Relaxed surfaces of AgNbO3 (R3c)

Miller indices refer to the conventional cell with roughly a = 5.6 Å, c = 13.9 Å. A slab's termination, or an adsorbate's site, needn't be the most stable one. Unless it was free, the lattice is the bulk crystal's, which may come from another functional.

A (21-31) slab (12 Ag, 12 Nb and 36 O atoms), relaxed in r2SCAN with the first 26 atoms held:
60
Lattice="5.6196 0 0 -2.565 12.1512 0 0 0 27.7114" pbc="T T F"
Nb 0.278 5.234 11.638
O 1.765 8.988 12.006
Ag 2.985 3.272 12.097
O -1.045 9.066 12.34
Nb 0.196 1.394 12.537
O 0.06 3.281 12.457
O 3.033 11.432 12.67
O 4.147 5.633 12.782
Ag 0.338 11.583 12.996
O 1.337 5.715 13.132
Nb 3.169 9.705 13.436
O 1.602 1.307 13.803
Ag 0.257 7.743 13.895
O 4.412 1.385 14.137
Nb 3.088 5.865 14.334
O 2.952 7.752 14.254
O 2.87 3.752 14.468
O 1.419 10.104 14.579
Ag 0.175 3.903 14.793
O -1.391 10.186 14.93
Nb 3.006 2.025 15.233
O -1.126 5.778 15.6
Ag 0.093 0.063 15.692
O 1.684 5.856 15.934
O 2.789 0.072 16.051
Nb 0.36 10.336 16.131
O 4.629 3.479 7.599
O 2.574 5.303 7.883
Ag 0.672 2.585 8.365
Ag 2.013 7.151 8.444
Nb 3.433 4.008 8.814
O 1.698 12.086 8.919
O 2.602 2.186 9.059
O 1.394 8.935 9.221
Ag 3.279 10.915 9.753
Nb 3.001 0.534 10.021
O 4.5 4.542 10.283
O -0.253 10.794 10.41
O 1.693 4.712 10.602
O -0.057 7.056 10.824
Nb 0.43 8.938 10.775
Ag 3.098 6.795 10.946
O 1.132 1.079 10.987
O 3.97 1.142 11.468
O 1.185 2.427 16.353
O -0.066 8.232 16.539
O 4 2.529 16.739
Ag 3.234 8.175 16.932
Nb 0.413 6.433 17.072
O 1.854 10.182 17.358
Nb 0.196 2.792 17.85
O -0.931 10.616 17.8
O -0.303 4.712 17.993
Ag 3.335 5.513 18.324
O 1.643 6.818 18.375
O 5.236 0.914 18.497
Nb 3.072 11.135 18.545
Ag 3.19 1.577 18.936
O 1.494 2.805 19.095
O 2.956 10.545 20.148
